Relaxed structures from a DFT study of Zn at the Σ13 (431)[-111] symmetric tilt grain boundary in bcc Mo

They can include metastable forms and reference structures, such as a clean host or a free molecule. Learned potentials proposed many of the starting structures, and made any amorphous part.

A periodic cell (Mo159Zn), relaxed in r2SCAN with the first 24 atoms held:
160
Lattice="10.9146 0 0 -4.5478 9.2756 0 0 0 25.2111" pbc="T T T"
Mo 1.447 1.663 0.618
Mo 4.175 1.663 0.618
Mo 6.904 1.663 0.618
Mo 9.633 1.663 0.618
Mo -2.049 4.208 0.898
Mo 0.68 4.208 0.898
Mo 3.409 4.208 0.898
Mo 6.138 4.208 0.898
Mo -2.865 6.838 1.715
Mo -0.137 6.838 1.715
Mo 2.592 6.838 1.715
Mo 5.321 6.838 1.715
Mo -0.591 2.2 23.496
Mo 2.138 2.2 23.496
Mo 4.866 2.2 23.496
Mo 7.595 2.2 23.496
Mo -4.323 8.845 24.313
Mo -1.594 8.845 24.313
Mo 1.135 8.845 24.313
Mo 3.864 8.845 24.313
Mo -0.827 6.301 24.593
Mo 1.902 6.301 24.593
Mo 4.63 6.301 24.593
Mo 7.359 6.301 24.593
Mo -3.897 9.245 2.331
Mo -1.169 9.246 2.335
Mo 1.559 9.245 2.334
Mo 4.289 9.245 2.336
Mo -0.271 2.519 2.945
Mo 2.459 2.519 2.946
Mo 5.186 2.521 2.946
Mo 7.915 2.52 2.944
Mo -1.128 4.977 3.458
Mo 1.601 4.977 3.459
Mo 4.329 4.978 3.459
Mo 7.059 4.977 3.46
Mo -2.06 7.482 4.164
Mo 0.668 7.481 4.163
Mo 3.396 7.48 4.161
Mo 6.128 7.481 4.16
Mo 1.572 0.712 4.782
Mo 4.302 0.711 4.782
Mo 7.025 0.714 4.781
Mo 9.757 0.708 4.775
Mo 0.651 3.215 5.384
Mo 3.379 3.212 5.384
Mo 6.105 3.213 5.383
Mo 8.835 3.212 5.385
Mo -0.233 5.702 5.975
Mo 2.497 5.702 5.979
Mo 5.223 5.7 5.978
Mo 7.954 5.701 5.975
Mo -3.893 8.212 6.643
Mo -1.169 8.215 6.643
Mo 1.561 8.211 6.643
Mo 4.294 8.218 6.638
Mo -0.229 1.424 7.231
Mo 2.5 1.428 7.243
Mo 7.953 1.424 7.236
Mo 5.213 1.431 7.258
Mo -1.155 3.927 7.835
Mo 1.578 3.929 7.838
Mo 4.305 3.928 7.84
Mo 7.028 3.929 7.843
Mo -2.06 6.425 8.461
Mo 0.656 6.437 8.451
Mo 3.389 6.434 8.452
Mo 6.114 6.428 8.452
Mo 5.188 8.933 9.149
Mo -3 8.93 9.153
Mo -0.266 8.939 9.162
Mo 2.459 8.936 9.155
Mo 0.667 2.116 9.655
Mo 3.368 2.139 9.735
Mo 6.143 2.123 9.678
Mo 8.867 2.111 9.662
Mo -0.208 4.643 10.291
Mo 2.516 4.699 10.262
Mo 5.222 4.669 10.296
Mo 7.957 4.67 10.282
Mo -1.247 7.073 10.89
Mo 1.482 7.067 10.9
Mo 4.22 7.089 10.899
Mo 6.93 7.077 10.893
Mo 2.484 0.366 11.724
Mo 5.21 0.419 11.71
Mo 7.923 0.415 11.705
Mo -0.223 0.457 11.717
Mo -1.035 2.971 11.978
Zn 1.706 2.962 11.957
Mo 4.438 2.985 12.003
Mo 7.17 2.964 11.995
Mo -3.267 7.598 13.223
Mo -0.532 7.59 13.214
Mo 2.196 7.617 13.224
Mo 4.927 7.62 13.225
Mo 0.273 5.018 13.429
Mo 3.007 5.095 13.383
Mo 5.712 5.073 13.51
Mo 8.419 5.056 13.506
Mo 1.044 2.421 14.326
Mo 3.768 2.428 14.317
Mo 6.499 2.429 14.319
Mo 9.248 2.432 14.316
Mo 2.071 0.026 14.925
Mo 4.8 0.013 14.927
Mo 7.534 0.028 14.939
Mo 10.264 0.019 14.943
Mo -1.544 6.738 15.53
Mo 1.182 6.731 15.525
Mo 3.903 6.744 15.541
Mo 6.635 6.755 15.549
Mo -0.693 4.284 16.049
Mo 2.029 4.277 16.036
Mo 4.757 4.294 16.047
Mo 7.493 4.29 16.059
Mo 0.237 1.784 16.763
Mo 2.965 1.786 16.759
Mo 5.683 1.788 16.756
Mo 8.42 1.788 16.758
Mo -3.397 8.557 17.378
Mo -0.67 8.556 17.368
Mo 2.058 8.557 17.372
Mo 4.786 8.562 17.38
Mo -2.476 6.054 17.975
Mo 0.253 6.051 17.969
Mo 2.976 6.052 17.971
Mo 5.705 6.056 17.974
Mo -1.598 3.569 18.567
Mo 1.131 3.569 18.565
Mo 3.856 3.568 18.566
Mo 6.584 3.569 18.567
Mo 2.063 1.057 19.239
Mo 4.791 1.055 19.24
Mo 7.517 1.058 19.24
Mo 10.246 1.058 19.241
Mo -1.604 7.845 19.829
Mo 1.121 7.846 19.828
Mo 3.849 7.844 19.83
Mo 6.579 7.845 19.83
Mo -0.684 5.342 20.43
Mo 2.043 5.343 20.431
Mo 4.771 5.344 20.433
Mo 7.501 5.343 20.431
Mo 0.229 2.84 21.05
Mo 2.957 2.842 21.047
Mo 5.685 2.841 21.049
Mo 8.413 2.841 21.05
Mo 1.159 0.337 21.753
Mo 3.887 0.337 21.753
Mo 6.615 0.337 21.753
Mo 9.344 0.338 21.752
Mo -2.534 7.154 22.265
Mo 0.195 7.154 22.265
Mo 2.923 7.156 22.265
Mo 5.652 7.155 22.265
Mo -1.615 4.606 22.879
Mo 1.115 4.605 22.879
Mo 3.842 4.605 22.879
Mo 6.571 4.606 22.88

A periodic cell (Mo159Zn), relaxed in r2SCAN with the first 24 atoms held:
160
Lattice="10.9146 0 0 -4.5478 9.2756 0 0 0 25.2111" pbc="T T T"
Mo 1.447 1.663 0.618
Mo 4.175 1.663 0.618
Mo 6.904 1.663 0.618
Mo 9.633 1.663 0.618
Mo -2.049 4.208 0.898
Mo 0.68 4.208 0.898
Mo 3.409 4.208 0.898
Mo 6.138 4.208 0.898
Mo -2.865 6.838 1.715
Mo -0.137 6.838 1.715
Mo 2.592 6.838 1.715
Mo 5.321 6.838 1.715
Mo -0.591 2.2 23.496
Mo 2.138 2.2 23.496
Mo 4.866 2.2 23.496
Mo 7.595 2.2 23.496
Mo -4.323 8.845 24.313
Mo -1.594 8.845 24.313
Mo 1.135 8.845 24.313
Mo 3.864 8.845 24.313
Mo -0.827 6.301 24.593
Mo 1.902 6.301 24.593
Mo 4.63 6.301 24.593
Mo 7.359 6.301 24.593
Mo -3.891 9.244 2.329
Mo -1.164 9.245 2.332
Mo 1.565 9.245 2.332
Mo 4.292 9.245 2.33
Mo -0.265 2.517 2.941
Mo 2.464 2.521 2.948
Mo 5.196 2.52 2.944
Mo 7.921 2.522 2.944
Mo -1.118 4.977 3.458
Mo 1.608 4.98 3.46
Mo 4.339 4.979 3.456
Mo 7.067 4.98 3.458
Mo -2.051 7.485 4.163
Mo 0.676 7.485 4.163
Mo 3.407 7.484 4.164
Mo 6.134 7.484 4.161
Mo 1.587 0.714 4.782
Mo 4.314 0.713 4.778
Mo 7.043 0.713 4.781
Mo 9.774 0.719 4.775
Mo 0.666 3.221 5.382
Mo 3.395 3.216 5.373
Mo 6.115 3.218 5.389
Mo 8.853 3.218 5.378
Mo -0.219 5.709 5.971
Mo 2.512 5.706 5.961
Mo 5.242 5.701 5.97
Mo 7.97 5.707 5.97
Mo -3.882 8.218 6.64
Mo 1.574 8.22 6.644
Mo 4.308 8.219 6.638
Mo -1.143 8.214 6.652
Mo -0.217 1.424 7.234
Mo 2.517 1.424 7.231
Mo 5.245 1.43 7.24
Mo 7.973 1.422 7.237
Mo -1.141 3.929 7.833
Mo 1.582 3.926 7.81
Mo 7.065 3.93 7.826
Mo 4.298 3.938 7.858
Mo -2.046 6.444 8.45
Mo 6.146 6.438 8.442
Mo 3.417 6.454 8.421
Mo 0.702 6.412 8.462
Mo -2.985 8.948 9.156
Mo 2.47 8.939 9.168
Mo 5.209 8.943 9.165
Mo -0.251 8.95 9.16
Mo 0.725 2.148 9.657
Mo 3.433 2.119 9.672
Mo 6.174 2.126 9.669
Mo 8.898 2.12 9.668
Mo 5.307 4.678 10.245
Mo -0.203 4.683 10.276
Zn 2.609 4.723 10.276
Mo 7.991 4.678 10.274
Mo 4.19 7.035 10.88
Mo -1.254 7.093 10.888
Mo 1.449 7.09 10.897
Mo 6.947 7.085 10.893
Mo 7.949 0.427 11.724
Mo 10.672 0.431 11.722
Mo 5.227 0.455 11.738
Mo 2.48 0.465 11.752
Mo -1.003 2.985 11.981
Mo 1.709 2.976 11.994
Mo 4.427 3.022 11.966
Mo 7.184 2.984 11.986
Mo -3.293 7.598 13.227
Mo -0.569 7.592 13.225
Mo 2.157 7.59 13.213
Mo 4.894 7.6 13.217
Mo 0.193 5.05 13.527
Mo 2.931 5.044 13.54
Mo 5.665 5.064 13.51
Mo 8.383 5.051 13.515
Mo 1.027 2.406 14.283
Mo 3.76 2.425 14.307
Mo 6.474 2.423 14.302
Mo 9.213 2.421 14.313
Mo 2.047 0.017 14.937
Mo 4.776 0.017 14.931
Mo 7.502 0.014 14.925
Mo 10.23 0.016 14.932
Mo 3.875 6.742 15.541
Mo 6.605 6.746 15.549
Mo -1.579 6.745 15.552
Mo 1.147 6.746 15.551
Mo -0.716 4.277 16.058
Mo 2.009 4.284 16.056
Mo 4.742 4.283 16.06
Mo 7.465 4.284 16.057
Mo 0.209 1.78 16.769
Mo 2.935 1.784 16.752
Mo 5.669 1.78 16.759
Mo 8.393 1.781 16.758
Mo -3.423 8.555 17.381
Mo -0.693 8.556 17.38
Mo 2.036 8.555 17.376
Mo 4.761 8.555 17.378
Mo -2.498 6.051 17.98
Mo 0.23 6.052 17.982
Mo 2.958 6.051 17.981
Mo 5.685 6.052 17.979
Mo -1.619 3.565 18.572
Mo 1.113 3.564 18.573
Mo 3.84 3.564 18.57
Mo 6.569 3.565 18.572
Mo 2.048 1.053 19.244
Mo 4.774 1.056 19.239
Mo 7.503 1.055 19.241
Mo 10.232 1.056 19.238
Mo -1.62 7.844 19.834
Mo 1.108 7.844 19.834
Mo 3.837 7.845 19.834
Mo 6.565 7.843 19.832
Mo -0.698 5.341 20.435
Mo 2.031 5.341 20.434
Mo 4.759 5.34 20.434
Mo 7.488 5.341 20.435
Mo 0.219 2.838 21.048
Mo 5.677 2.839 21.05
Mo 8.406 2.839 21.049
Mo 2.948 2.839 21.05
Mo 1.149 0.336 21.753
Mo 3.878 0.335 21.757
Mo 6.606 0.335 21.756
Mo 9.335 0.335 21.757
Mo -2.542 7.153 22.267
Mo 0.187 7.153 22.266
Mo 2.915 7.152 22.267
Mo 5.645 7.152 22.267
Mo -1.619 4.605 22.881
Mo 1.108 4.604 22.881
Mo 3.838 4.605 22.881
Mo 6.566 4.605 22.88

A periodic cell (Mo159Zn), relaxed in r2SCAN with the first 24 atoms held:
160
Lattice="10.9146 0 0 -4.5478 9.2756 0 0 0 25.2111" pbc="T T T"
Mo 1.447 1.663 0.618
Mo 4.175 1.663 0.618
Mo 6.904 1.663 0.618
Mo 9.633 1.663 0.618
Mo -2.049 4.208 0.898
Mo 0.68 4.208 0.898
Mo 3.409 4.208 0.898
Mo 6.138 4.208 0.898
Mo -2.865 6.838 1.715
Mo -0.137 6.838 1.715
Mo 2.592 6.838 1.715
Mo 5.321 6.838 1.715
Mo -0.591 2.2 23.496
Mo 2.138 2.2 23.496
Mo 4.866 2.2 23.496
Mo 7.595 2.2 23.496
Mo -4.323 8.845 24.313
Mo -1.594 8.845 24.313
Mo 1.135 8.845 24.313
Mo 3.864 8.845 24.313
Mo -0.827 6.301 24.593
Mo 1.902 6.301 24.593
Mo 4.63 6.301 24.593
Mo 7.359 6.301 24.593
Mo -3.892 9.248 2.333
Mo -1.164 9.248 2.331
Mo 1.564 9.248 2.332
Mo 4.293 9.249 2.332
Mo -0.262 2.525 2.942
Mo 2.466 2.526 2.945
Mo 5.194 2.526 2.945
Mo 7.922 2.525 2.942
Mo -1.12 4.981 3.456
Mo 1.609 4.985 3.461
Mo 4.339 4.984 3.459
Mo 7.065 4.985 3.458
Mo -2.05 7.491 4.165
Mo 0.677 7.489 4.162
Mo 3.407 7.489 4.161
Mo 6.135 7.488 4.16
Mo 1.584 0.723 4.778
Mo 4.313 0.722 4.78
Mo 7.042 0.723 4.781
Mo 9.77 0.725 4.781
Mo 0.667 3.225 5.386
Mo 3.391 3.226 5.383
Mo 6.121 3.224 5.383
Mo 8.852 3.232 5.376
Mo -0.217 5.714 5.966
Mo 2.515 5.712 5.968
Mo 5.234 5.715 5.982
Mo 7.969 5.715 5.97
Mo -3.879 8.231 6.639
Mo -1.156 8.233 6.636
Mo 1.58 8.233 6.629
Mo 4.312 8.227 6.63
Mo -0.211 1.446 7.235
Mo 5.239 1.445 7.238
Mo 7.975 1.442 7.237
Mo 2.527 1.438 7.251
Mo -1.134 3.943 7.842
Mo 1.604 3.948 7.85
Mo 4.324 3.944 7.844
Mo 7.056 3.941 7.835
Mo 0.66 6.438 8.397
Mo -2.055 6.452 8.443
Mo 6.136 6.454 8.446
Mo 3.391 6.472 8.461
Mo 2.514 8.995 9.129
Mo -0.214 8.929 9.182
Mo -2.98 8.965 9.153
Mo 5.224 8.969 9.151
Mo 3.447 2.134 9.682
Mo 6.179 2.137 9.67
Mo 0.724 2.151 9.679
Mo 8.926 2.159 9.677
Mo -0.178 4.736 10.302
Mo 2.547 4.716 10.307
Mo 5.258 4.686 10.276
Mo 7.979 4.687 10.275
Zn 1.39 7.17 10.781
Mo -1.304 7.097 10.87
Mo 4.195 7.095 10.876
Mo 6.928 7.103 10.883
Mo -0.211 0.45 11.731
Mo 2.502 0.442 11.732
Mo 7.958 0.436 11.712
Mo 5.258 0.443 11.775
Mo -0.996 2.991 11.991
Mo 1.74 3.006 11.995
Mo 4.462 2.985 11.998
Mo 7.19 2.988 11.988
Mo -0.564 7.548 13.207
Mo 2.167 7.485 13.206
Mo -3.295 7.574 13.22
Mo 4.879 7.56 13.209
Mo 5.666 5.026 13.537
Mo 8.381 5.027 13.527
Mo 0.186 5.004 13.569
Mo 2.942 4.996 13.573
Mo 1.025 2.389 14.314
Mo 3.757 2.394 14.318
Mo 6.481 2.388 14.307
Mo 9.206 2.383 14.309
Mo 2.933 9.233 14.884
Mo -2.497 9.263 14.923
Mo 0.217 9.258 14.907
Mo 5.675 9.262 14.918
Mo 1.154 6.724 15.537
Mo -1.583 6.728 15.553
Mo 3.878 6.721 15.553
Mo 6.6 6.724 15.552
Mo -0.72 4.261 16.063
Mo 2.011 4.257 16.083
Mo 4.746 4.258 16.073
Mo 7.468 4.261 16.064
Mo 0.206 1.756 16.76
Mo 2.937 1.756 16.762
Mo 5.671 1.752 16.755
Mo 8.39 1.759 16.755
Mo -3.428 8.539 17.377
Mo -0.695 8.534 17.375
Mo 2.03 8.535 17.368
Mo 4.754 8.541 17.37
Mo -2.5 6.033 17.98
Mo 0.226 6.035 17.982
Mo 2.956 6.035 17.982
Mo 5.686 6.036 17.984
Mo -1.621 3.545 18.572
Mo 1.108 3.548 18.575
Mo 3.841 3.546 18.576
Mo 6.568 3.547 18.575
Mo 2.045 1.039 19.242
Mo 4.774 1.039 19.24
Mo 7.501 1.04 19.24
Mo 10.228 1.04 19.241
Mo -1.623 7.832 19.833
Mo 1.106 7.833 19.832
Mo 3.834 7.833 19.832
Mo 6.562 7.833 19.831
Mo -0.7 5.331 20.435
Mo 2.03 5.331 20.436
Mo 4.758 5.331 20.436
Mo 7.487 5.331 20.436
Mo 0.218 2.83 21.05
Mo 8.405 2.829 21.049
Mo 2.947 2.829 21.05
Mo 5.676 2.829 21.051
Mo 1.148 0.329 21.756
Mo 3.877 0.329 21.756
Mo 6.605 0.329 21.755
Mo 9.334 0.329 21.756
Mo -2.543 7.148 22.266
Mo 0.185 7.147 22.266
Mo 2.914 7.147 22.266
Mo 5.643 7.148 22.267
Mo -1.621 4.601 22.882
Mo 1.109 4.602 22.882
Mo 3.838 4.601 22.881
Mo 6.567 4.601 22.879

A periodic cell (Mo159Zn), relaxed in r2SCAN with the first 24 atoms held:
160
Lattice="10.9146 0 0 -4.5478 9.2756 0 0 0 25.2111" pbc="T T T"
Mo 1.447 1.663 0.618
Mo 4.175 1.663 0.618
Mo 6.904 1.663 0.618
Mo 9.633 1.663 0.618
Mo -2.049 4.208 0.898
Mo 0.68 4.208 0.898
Mo 3.409 4.208 0.898
Mo 6.138 4.208 0.898
Mo -2.865 6.838 1.715
Mo -0.137 6.838 1.715
Mo 2.592 6.838 1.715
Mo 5.321 6.838 1.715
Mo -0.591 2.2 23.496
Mo 2.138 2.2 23.496
Mo 4.866 2.2 23.496
Mo 7.595 2.2 23.496
Mo -4.323 8.845 24.313
Mo -1.594 8.845 24.313
Mo 1.135 8.845 24.313
Mo 3.864 8.845 24.313
Mo -0.827 6.301 24.593
Mo 1.902 6.301 24.593
Mo 4.63 6.301 24.593
Mo 7.359 6.301 24.593
Mo -3.893 9.24 2.328
Mo -1.164 9.24 2.33
Mo 1.565 9.241 2.328
Mo 4.293 9.241 2.329
Mo -0.266 2.513 2.944
Mo 2.462 2.513 2.944
Mo 5.191 2.514 2.944
Mo 7.921 2.512 2.947
Mo -1.123 4.97 3.457
Mo 1.606 4.97 3.457
Mo 4.333 4.97 3.456
Mo 7.064 4.97 3.454
Mo -2.056 7.473 4.164
Mo 0.678 7.47 4.159
Mo 3.402 7.473 4.159
Mo 6.132 7.468 4.156
Mo 1.581 0.699 4.778
Mo 4.311 0.699 4.775
Mo 7.038 0.7 4.776
Mo 9.77 0.697 4.779
Mo 0.658 3.2 5.379
Mo 3.385 3.201 5.382
Mo 6.113 3.201 5.381
Mo 8.844 3.201 5.38
Mo -0.221 5.684 5.97
Mo 2.506 5.684 5.975
Mo 5.236 5.689 5.966
Mo 7.964 5.684 5.973
Mo -3.884 8.199 6.647
Mo -1.151 8.193 6.629
Mo 1.568 8.197 6.64
Mo 4.303 8.196 6.637
Mo -0.22 1.409 7.233
Mo 2.51 1.408 7.229
Mo 5.238 1.408 7.234
Mo 7.97 1.407 7.231
Mo -1.132 3.901 7.847
Mo 1.583 3.907 7.84
Mo 4.316 3.908 7.838
Mo 7.038 3.907 7.838
Mo -2.055 6.401 8.44
Mo 0.674 6.412 8.448
Mo 3.404 6.406 8.446
Mo 6.119 6.4 8.448
Mo -2.99 8.889 9.104
Mo 2.485 8.912 9.137
Mo -0.27 8.92 9.154
Mo 5.195 8.911 9.155
Mo 0.732 2.061 9.702
Mo 3.428 2.1 9.667
Mo 6.169 2.096 9.664
Mo 8.893 2.101 9.665
Mo 5.239 4.645 10.301
Mo 7.968 4.644 10.277
Mo -0.213 4.654 10.291
Mo 2.506 4.654 10.288
Mo 4.206 7.048 10.897
Mo -1.262 7.057 10.868
Mo 1.49 7.069 10.884
Mo 6.943 7.055 10.887
Mo 5.286 0.403 11.666
Mo 7.957 0.414 11.698
Mo 10.627 0.379 11.716
Zn 2.527 0.387 11.763
Mo -1.006 2.949 11.993
Mo 4.443 2.918 11.99
Mo 1.728 3.013 12.008
Mo 7.186 2.966 11.995
Mo -3.286 7.594 13.216
Mo 2.18 7.614 13.224
Mo 4.898 7.605 13.228
Mo -0.559 7.674 13.192
Mo 0.208 5.101 13.496
Mo 2.941 5.062 13.486
Mo 5.668 5.072 13.494
Mo 8.412 5.088 13.486
Mo 6.498 2.448 14.328
Mo 1.033 2.481 14.337
Mo 3.762 2.465 14.346
Mo 9.218 2.453 14.326
Mo 2.056 0.05 14.91
Mo 4.794 0.049 14.939
Mo 7.52 0.039 14.935
Mo 10.248 0.05 14.935
Mo -1.563 6.777 15.54
Mo 1.155 6.772 15.537
Mo 6.621 6.765 15.539
Mo 3.893 6.769 15.551
Mo -0.715 4.318 16.061
Mo 2.014 4.319 16.067
Mo 4.747 4.31 16.058
Mo 7.479 4.314 16.061
Mo 0.218 1.809 16.767
Mo 2.947 1.808 16.77
Mo 5.682 1.804 16.773
Mo 8.408 1.805 16.769
Mo -3.41 8.582 17.363
Mo -0.687 8.579 17.375
Mo 2.043 8.577 17.379
Mo 4.776 8.576 17.377
Mo -2.49 6.077 17.977
Mo 0.236 6.077 17.981
Mo 2.965 6.075 17.979
Mo 5.699 6.075 17.983
Mo -1.61 3.587 18.574
Mo 1.116 3.588 18.575
Mo 3.847 3.585 18.573
Mo 6.578 3.587 18.574
Mo 2.052 1.072 19.243
Mo 4.782 1.072 19.244
Mo 7.511 1.07 19.245
Mo 10.239 1.071 19.244
Mo -1.617 7.86 19.831
Mo 1.113 7.859 19.832
Mo 3.842 7.859 19.833
Mo 6.571 7.859 19.834
Mo -0.694 5.356 20.436
Mo 2.036 5.354 20.436
Mo 4.765 5.355 20.436
Mo 7.494 5.355 20.437
Mo 0.222 2.85 21.052
Mo 2.951 2.85 21.052
Mo 5.679 2.851 21.052
Mo 8.409 2.85 21.051
Mo 1.153 0.344 21.754
Mo 3.882 0.344 21.754
Mo 6.611 0.344 21.755
Mo 9.339 0.344 21.755
Mo -2.538 7.161 22.267
Mo 0.19 7.161 22.267
Mo 2.919 7.161 22.267
Mo 5.647 7.161 22.267
Mo -1.619 4.61 22.884
Mo 1.11 4.609 22.881
Mo 3.839 4.609 22.883
Mo 6.568 4.608 22.881

A periodic cell (Mo159Zn), relaxed in r2SCAN with the first 24 atoms held:
160
Lattice="10.9146 0 0 -4.5478 9.2756 0 0 0 25.2111" pbc="T T T"
Mo 1.447 1.663 0.618
Mo 4.175 1.663 0.618
Mo 6.904 1.663 0.618
Mo 9.633 1.663 0.618
Mo -2.049 4.208 0.898
Mo 0.68 4.208 0.898
Mo 3.409 4.208 0.898
Mo 6.138 4.208 0.898
Mo -2.865 6.838 1.715
Mo -0.137 6.838 1.715
Mo 2.592 6.838 1.715
Mo 5.321 6.838 1.715
Mo -0.591 2.2 23.496
Mo 2.138 2.2 23.496
Mo 4.866 2.2 23.496
Mo 7.595 2.2 23.496
Mo -4.323 8.845 24.313
Mo -1.594 8.845 24.313
Mo 1.135 8.845 24.313
Mo 3.864 8.845 24.313
Mo -0.827 6.301 24.593
Mo 1.902 6.301 24.593
Mo 4.63 6.301 24.593
Mo 7.359 6.301 24.593
Mo -3.899 9.244 2.336
Mo -1.165 9.242 2.334
Mo 1.559 9.245 2.332
Mo 4.288 9.241 2.329
Mo -0.268 2.516 2.947
Mo 2.462 2.515 2.945
Mo 5.19 2.516 2.944
Mo 7.918 2.516 2.947
Mo -1.126 4.976 3.458
Mo 1.603 4.975 3.462
Mo 4.329 4.974 3.461
Mo 7.059 4.975 3.458
Mo -2.059 7.478 4.161
Mo 0.674 7.474 4.164
Mo 3.402 7.483 4.16
Mo 6.13 7.478 4.166
Mo 1.579 0.706 4.778
Mo 4.293 0.71 4.793
Mo 7.034 0.706 4.777
Mo 9.76 0.707 4.775
Mo 0.655 3.208 5.373
Mo 3.385 3.205 5.377
Mo 6.109 3.208 5.38
Mo 8.837 3.21 5.377
Mo -0.235 5.701 5.97
Mo 2.5 5.69 5.976
Mo 5.226 5.691 5.972
Mo 7.965 5.689 5.98
Mo -3.893 8.2 6.634
Mo -1.159 8.204 6.634
Mo 1.568 8.201 6.639
Mo 4.292 8.199 6.637
Mo -0.24 1.407 7.201
Mo 5.234 1.415 7.232
Mo 7.954 1.412 7.227
Mo 2.468 1.428 7.283
Mo 1.59 3.948 7.807
Mo 4.312 3.916 7.838
Mo 7.035 3.924 7.831
Mo -1.121 3.892 7.853
Mo -2.061 6.427 8.448
Mo 0.668 6.427 8.449
Mo 6.124 6.417 8.449
Mo 3.412 6.434 8.457
Mo -2.974 8.88 9.143
Mo -0.252 8.922 9.147
Mo 2.471 8.918 9.151
Mo 5.226 8.955 9.163
Zn 0.672 2.101 9.664
Mo 3.444 2.105 9.676
Mo 6.157 2.105 9.66
Mo 8.861 2.101 9.651
Mo 2.495 4.638 10.271
Mo -0.217 4.683 10.27
Mo 5.244 4.65 10.282
Mo 7.971 4.652 10.274
Mo 4.204 7.043 10.901
Mo 6.946 7.043 10.892
Mo -1.243 7.061 10.903
Mo 1.489 7.065 10.896
Mo 2.449 0.411 11.634
Mo 5.222 0.408 11.696
Mo 7.937 0.413 11.706
Mo 10.662 0.39 11.714
Mo -0.954 2.932 11.936
Mo 1.755 2.954 12.004
Mo 4.463 2.955 11.997
Mo 7.187 2.958 11.986
Mo -3.27 7.609 13.217
Mo -0.546 7.633 13.222
Mo 2.184 7.615 13.225
Mo 4.911 7.605 13.226
Mo 0.226 5.075 13.486
Mo 2.955 5.062 13.496
Mo 5.687 5.065 13.498
Mo 8.427 5.058 13.477
Mo 1.05 2.448 14.315
Mo 3.773 2.443 14.329
Mo 6.508 2.44 14.321
Mo 9.237 2.443 14.296
Mo 2.069 0.038 14.928
Mo 4.803 0.04 14.943
Mo 7.53 0.034 14.935
Mo 10.256 0.04 14.924
Mo -1.557 6.758 15.54
Mo 1.17 6.759 15.542
Mo 3.9 6.76 15.546
Mo 6.632 6.756 15.54
Mo -0.701 4.3 16.048
Mo 2.026 4.304 16.058
Mo 4.758 4.302 16.058
Mo 7.489 4.299 16.053
Mo 0.225 1.797 16.761
Mo 2.957 1.799 16.767
Mo 5.688 1.799 16.766
Mo 8.419 1.797 16.758
Mo -3.403 8.57 17.372
Mo -0.675 8.57 17.377
Mo 2.055 8.57 17.38
Mo 4.784 8.568 17.375
Mo -2.481 6.065 17.977
Mo 0.245 6.066 17.977
Mo 2.974 6.067 17.98
Mo 5.705 6.066 17.977
Mo -1.603 3.578 18.569
Mo 1.125 3.579 18.57
Mo 3.855 3.579 18.572
Mo 6.585 3.579 18.571
Mo 2.059 1.065 19.241
Mo 4.789 1.065 19.242
Mo 7.518 1.065 19.241
Mo 10.246 1.065 19.24
Mo -1.609 7.853 19.831
Mo 1.119 7.854 19.833
Mo 3.85 7.854 19.832
Mo 6.577 7.853 19.832
Mo -0.688 5.35 20.434
Mo 4.77 5.349 20.434
Mo 7.499 5.35 20.434
Mo 2.041 5.35 20.433
Mo 0.227 2.846 21.049
Mo 2.955 2.846 21.05
Mo 5.685 2.846 21.05
Mo 8.413 2.846 21.05
Mo 1.157 0.341 21.754
Mo 3.885 0.341 21.754
Mo 6.614 0.342 21.754
Mo 9.343 0.341 21.754
Mo -2.536 7.158 22.267
Mo 0.193 7.158 22.267
Mo 2.922 7.158 22.266
Mo 5.651 7.158 22.266
Mo -1.616 4.607 22.881
Mo 1.112 4.607 22.881
Mo 3.841 4.608 22.879
Mo 6.57 4.607 22.881
